Relaxed point defects in K2LiVSe4 (Fddd)

Each is one defect in a periodic cell, named by the atoms that it adds and removes. Nearby atoms may have rearranged, and its site needn't be the most stable one. Unless it was free, the lattice is the bulk crystal's, which may come from another functional.

V in place of one Li atom (K12Li5Se24V7, charge +2, atomic moments summing to 1.9 μB), relaxed in r2SCAN+rVV10:
48
Lattice="-9.0154 6.4958 0 -9.0154 -6.4958 0 0 6.4958 11.4284" pbc="T T T"
K -3.75 -1.626 1.183
K -9.765 -1.474 1.186
K -6.751 4.721 1.187
Se -6.926 0.306 1.548
Se -9.592 2.942 1.548
Se -6.786 -3.581 1.554
Se -13.042 0.271 1.575
Se -3.474 2.976 1.579
Se -9.731 6.828 1.553
V -17.274 1.623 2.853
V -14.296 1.623 2.854
Li -11.271 1.623 2.855
V -8.258 1.624 2.856
Li -5.245 1.622 2.856
V -2.22 1.622 2.855
Se -3.472 0.268 4.132
Se -13.043 2.976 4.133
Se -9.731 -3.582 4.154
Se -9.592 0.303 4.162
Se -6.924 2.939 4.164
Se -6.786 6.827 4.153
K -6.753 -1.476 4.523
K -9.762 4.721 4.523
K -3.751 4.872 4.527
K -8.264 1.622 7.005
K -14.268 1.639 7.078
K -11.273 8.102 7.079
Se -17.076 3.555 7.25
Se -11.455 -0.302 7.253
Se -11.095 3.54 7.264
Se -5.07 3.552 7.252
Se -14.444 6.207 7.265
Se -8.464 6.189 7.251
V -15.761 4.871 8.568
Li -12.77 4.872 8.569
V -9.779 4.873 8.57
Li -6.766 4.871 8.569
V -3.754 4.871 8.569
Li -0.744 4.871 8.569
Se -14.444 3.536 9.872
Se -8.464 3.553 9.887
Se -17.075 6.187 9.889
Se -11.097 6.206 9.875
Se -5.07 6.191 9.886
Se -11.455 10.044 9.885
K -11.274 1.641 10.059
K -14.269 8.104 10.059
K -8.264 8.119 10.133

V in place of one Li atom (K12Li5Se24V7, charge +1, atomic moments summing to 2.8 μB), relaxed in r2SCAN+rVV10:
48
Lattice="-9.0154 6.4958 0 -9.0154 -6.4958 0 0 6.4958 11.4284" pbc="T T T"
K -3.749 -1.625 1.235
K -9.791 -1.518 1.22
K -6.727 4.764 1.22
Se -6.73 -3.566 1.544
Se -6.935 0.306 1.545
Se -9.582 2.942 1.546
Se -9.787 6.813 1.543
Se -12.999 0.28 1.56
Se -3.517 2.967 1.562
V -17.273 1.622 2.853
V -14.289 1.622 2.855
Li -11.274 1.623 2.855
V -8.258 1.623 2.855
Li -5.242 1.622 2.856
V -2.227 1.622 2.855
Se -3.517 0.278 4.149
Se -13 2.966 4.149
Se -9.786 -3.568 4.165
Se -9.582 0.304 4.165
Se -6.934 2.94 4.166
Se -6.731 6.812 4.164
K -6.728 -1.518 4.49
K -9.789 4.766 4.489
K -3.749 4.872 4.475
K -14.263 1.643 7.028
K -8.265 1.622 6.998
K -11.278 8.099 7.029
Se -11.455 -0.302 7.255
Se -11.089 3.539 7.267
Se -17.08 3.558 7.251
Se -5.069 3.551 7.254
Se -14.451 6.207 7.269
Se -8.461 6.187 7.252
V -15.766 4.871 8.569
Li -12.77 4.872 8.569
V -9.774 4.872 8.569
Li -6.765 4.871 8.569
V -3.755 4.872 8.568
Li -0.745 4.871 8.569
Se -14.45 3.535 9.868
Se -8.461 3.556 9.887
Se -17.08 6.185 9.888
Se -11.089 6.206 9.87
Se -5.069 6.191 9.884
Se -11.456 10.045 9.882
K -11.279 1.644 10.109
K -14.264 8.1 10.108
K -8.263 8.12 10.141

One interstitial Li atom (K24Li13Se48V12, charge +1), relaxed in r2SCAN+rVV10:
97
Lattice="-6.0103 12.9915 0 -9.0154 0 -11.4284 -9.0154 0 11.4284" pbc="T T T"
Se -9.944 0.301 -9.889
Se -12.96 6.807 -9.872
V -11.267 1.617 -8.58
Li -8.261 1.653 -8.605
V -14.283 8.125 -8.557
Li -11.299 8.133 -8.544
Se -6.58 0.327 -7.27
Se -9.953 2.964 -7.282
Se -9.604 6.832 -7.224
Se -12.974 9.448 -7.239
K -12.807 4.846 -6.986
K -15.77 11.375 -6.991
K -11.222 1.583 -4.475
K -5.279 1.608 -4.41
K -14.277 8.144 -4.435
K -8.244 8.134 -4.409
Se -14.06 3.465 -4.167
Se -8.075 3.55 -4.173
Se -17.486 6.274 -4.164
Se -11.08 10.036 -4.154
Se -17.088 10.069 -4.195
Se -20.477 12.665 -4.193
Se -14.44 12.683 -4.165
Se -11.492 6.158 -4.14
Li -15.775 4.865 -3.015
V -12.766 4.794 -2.852
Li -9.76 4.858 -2.852
V -6.761 4.871 -2.857
Li -18.782 11.367 -2.877
V -15.771 11.368 -2.865
Li -12.768 11.356 -2.844
V -9.767 11.366 -2.843
Se -11.435 3.479 -1.571
Se -17.436 3.616 -1.521
Se -5.439 3.554 -1.545
Se -14.12 6.116 -1.518
Se -8.084 6.187 -1.545
Se -14.47 10.032 -1.55
Se -8.45 10.05 -1.53
Se -20.466 10.054 -1.547
Se -17.097 12.678 -1.547
Se -11.084 12.679 -1.53
K -14.192 1.482 -1.288
K -8.241 1.614 -1.264
K -2.251 1.612 -1.261
K -11.277 8.13 -1.262
K -5.282 8.13 -1.264
K -17.371 8.264 -1.288
Li -15.779 4.872 -0.08
K -12.532 4.789 1.326
K -6.759 4.872 1.273
K -19.016 4.951 1.328
K -21.798 11.351 1.275
K -15.761 11.384 1.274
K -9.764 11.367 1.277
Se -15.534 2.936 1.516
Se -3.597 2.912 1.538
Se -16.017 6.815 1.513
Se -9.923 6.834 1.536
Se -12.592 9.444 1.54
Se -12.918 0.277 1.588
Se -6.94 0.302 1.558
Se -9.574 2.939 1.556
Se -6.58 9.443 1.559
Se -18.634 9.472 1.592
Li -14.275 8.093 2.825
V -11.268 8.127 2.849
V -14.229 1.608 2.876
Li -11.236 1.611 2.883
V -8.252 1.618 2.871
Li -5.257 1.607 2.883
V -17.322 8.138 2.877
Li -8.262 8.136 2.883
Se -12.583 6.779 4.144
Se -9.563 0.293 4.186
Se -3.551 0.295 4.173
Se -12.931 2.911 4.206
Se -6.942 2.94 4.186
Se -6.579 6.801 4.185
Se -15.957 9.418 4.161
Se -9.969 9.447 4.175
K -15.773 4.874 4.449
K -9.724 4.899 4.443
K -12.774 11.361 4.438
K -18.781 11.369 4.492
K -8.266 1.594 6.991
K -11.314 8.156 6.955
Se -11.044 3.586 7.288
Se -14.46 6.194 7.259
Se -14.107 10.049 7.262
Se -17.468 12.697 7.276
Li -12.777 4.884 8.578
V -9.77 4.949 8.578
Li -15.781 11.373 8.585
V -12.778 11.364 8.564
Se -11.103 6.257 9.864
Se -14.08 12.697 9.88

One Li vacancy (K24Li11Se48V12, charge -1), relaxed in r2SCAN+rVV10:
95
Lattice="-6.0103 12.9915 0 -9.0154 0 -11.4284 -9.0154 0 11.4284" pbc="T T T"
Se -9.928 0.365 -9.9
Se -12.955 6.825 -9.89
V -11.232 1.63 -8.571
V -14.267 8.142 -8.573
Li -11.265 8.13 -8.576
Se -6.579 0.358 -7.25
Se -9.581 6.793 -7.269
Se -12.946 9.465 -7.267
Se -9.926 2.894 -7.241
K -12.721 4.855 -7.01
K -15.654 11.547 -7.023
K -11.286 1.629 -4.48
K -5.246 1.638 -4.48
K -14.276 8.141 -4.458
K -8.257 8.124 -4.457
Se -14.085 3.575 -4.169
Se -17.468 6.214 -4.165
Se -11.449 6.217 -4.169
Se -17.074 10.092 -4.2
Se -11.076 10.067 -4.181
Se -20.464 12.701 -4.16
Se -8.095 3.547 -4.145
Se -14.434 12.719 -4.144
Li -15.769 4.899 -2.862
V -12.767 4.894 -2.858
Li -9.765 4.895 -2.853
V -6.76 4.873 -2.859
Li -18.777 11.375 -2.856
V -15.769 11.394 -2.859
Li -12.764 11.371 -2.851
V -9.76 11.379 -2.856
Se -17.436 3.547 -1.569
Se -5.437 3.555 -1.552
Se -17.095 12.714 -1.557
Se -11.45 3.574 -1.546
Se -14.083 6.215 -1.545
Se -8.066 6.204 -1.543
Se -20.474 10.08 -1.516
Se -14.465 10.068 -1.535
Se -8.445 10.05 -1.548
Se -11.08 12.691 -1.541
K -8.257 1.637 -1.264
K -17.277 8.131 -1.268
K -11.265 8.138 -1.258
K -5.255 8.137 -1.268
K -14.261 1.637 -1.234
K -2.265 1.646 -1.232
K -18.662 4.712 1.313
K -12.809 4.851 1.296
K -6.719 4.865 1.277
K -15.815 11.408 1.278
K -9.717 11.403 1.294
K -21.881 11.533 1.309
Se -6.944 0.316 1.548
Se -15.612 2.903 1.532
Se -9.574 2.96 1.544
Se -15.953 6.796 1.55
Se -18.589 9.438 1.541
Se -12.956 0.297 1.554
Se -3.556 2.978 1.561
Se -9.95 6.802 1.553
Se -12.577 9.462 1.556
Se -6.577 9.466 1.554
V -14.298 1.638 2.855
Li -11.289 1.648 2.858
V -8.26 1.638 2.859
Li -5.227 1.631 2.861
V -17.277 8.117 2.853
Li -14.271 8.13 2.858
V -11.264 8.129 2.864
Li -8.255 8.13 2.862
Se -9.579 0.324 4.175
Se -3.555 0.28 4.154
Se -12.964 2.981 4.164
Se -6.938 2.955 4.172
Se -12.587 6.819 4.176
Se -6.56 6.803 4.161
Se -9.944 9.436 4.182
Se -15.968 9.452 4.161
K -15.883 4.716 4.407
K -9.79 4.869 4.441
K -18.796 11.419 4.421
K -12.74 11.393 4.437
K -8.257 1.64 6.984
K -11.269 8.128 7
Se -14.466 6.174 7.231
Se -11.079 3.565 7.267
Se -14.078 10.051 7.258
Se -17.456 12.706 7.271
Li -12.766 4.887 8.575
V -9.756 4.877 8.578
Li -15.774 11.368 8.564
V -12.77 11.382 8.575
Se -11.066 6.174 9.921
Se -14.102 12.708 9.861

One K vacancy (K23Li12Se48V12, charge -1), relaxed in r2SCAN+rVV10:
95
Lattice="-6.0103 12.9915 0 -9.0154 0 -11.4284 -9.0154 0 11.4284" pbc="T T T"
Se -9.958 0.316 -9.874
Se -12.963 6.768 -9.905
V -11.262 1.645 -8.553
Li -8.263 1.624 -8.565
V -14.276 8.09 -8.591
Li -11.27 8.12 -8.624
Se -6.599 0.259 -7.28
Se -9.929 2.989 -7.281
Se -9.587 6.842 -7.268
Se -12.953 9.396 -7.268
K -12.768 4.874 -6.951
K -15.801 11.318 -6.993
K -5.447 1.541 -4.366
K -11.087 1.708 -4.366
K -14.252 8.122 -4.433
K -8.291 8.121 -4.432
Se -8.066 3.642 -4.231
Se -17.444 6.188 -4.175
Se -17.114 9.981 -4.201
Se -14.474 12.599 -4.228
Se -20.498 12.675 -4.186
Se -14.066 3.526 -4.139
Se -11.404 6.159 -4.119
Se -11.14 10.086 -4.119
Li -15.761 4.865 -2.856
V -6.741 4.905 -2.891
Li -18.795 11.331 -2.92
V -15.802 11.335 -2.891
V -12.763 4.861 -2.821
V -9.781 11.382 -2.82
Li -9.734 4.812 -2.749
Li -12.809 11.432 -2.742
Se -5.41 3.558 -1.642
Se -8.044 6.222 -1.55
Se -20.483 10.045 -1.561
Se -17.131 12.682 -1.641
Se -17.456 3.553 -1.542
Se -11.493 3.551 -1.475
Se -14.093 6.194 -1.531
Se -14.5 10.017 -1.549
Se -8.451 10.047 -1.531
Se -11.048 12.693 -1.472
K -14.244 1.584 -1.276
K -2.284 1.664 -1.277
K -17.284 8.144 -1.291
K -11.271 8.121 -1.283
K -5.26 8.096 -1.29
K -6.777 4.705 1.171
K -15.762 11.535 1.172
K -12.77 4.844 1.301
K -18.775 4.884 1.267
K -21.793 11.356 1.268
K -9.771 11.397 1.302
Se -15.967 6.826 1.525
Se -9.963 6.79 1.526
Se -12.576 9.449 1.527
Se -6.572 9.417 1.525
Se -18.591 9.473 1.526
Se -12.941 0.303 1.568
Se -6.922 0.346 1.592
Se -15.584 2.933 1.555
Se -9.602 2.898 1.59
Se -3.586 2.945 1.568
Li -14.275 8.143 2.835
V -11.269 8.12 2.834
Li -8.264 8.097 2.833
V -17.278 8.15 2.84
V -14.28 1.602 2.876
Li -11.266 1.603 2.933
V -8.263 1.622 2.903
Li -5.261 1.644 2.933
Se -12.594 6.807 4.15
Se -6.579 6.769 4.139
Se -15.961 9.47 4.142
Se -9.569 0.272 4.217
Se -3.535 0.348 4.233
Se -12.992 2.899 4.233
Se -6.958 2.974 4.217
Se -9.944 9.432 4.151
K -15.751 4.921 4.435
K -9.751 4.865 4.423
K -12.788 11.371 4.424
K -18.786 11.365 4.477
K -8.267 1.624 6.992
K -11.272 8.121 6.974
Se -11.059 3.564 7.24
Se -14.446 6.261 7.228
Se -14.114 10.053 7.254
Se -17.493 12.716 7.289
Li -12.763 4.909 8.505
V -9.75 4.872 8.562
Li -15.798 11.376 8.573
V -12.792 11.367 8.564
Se -11.076 6.194 9.866
Se -14.102 12.687 9.887
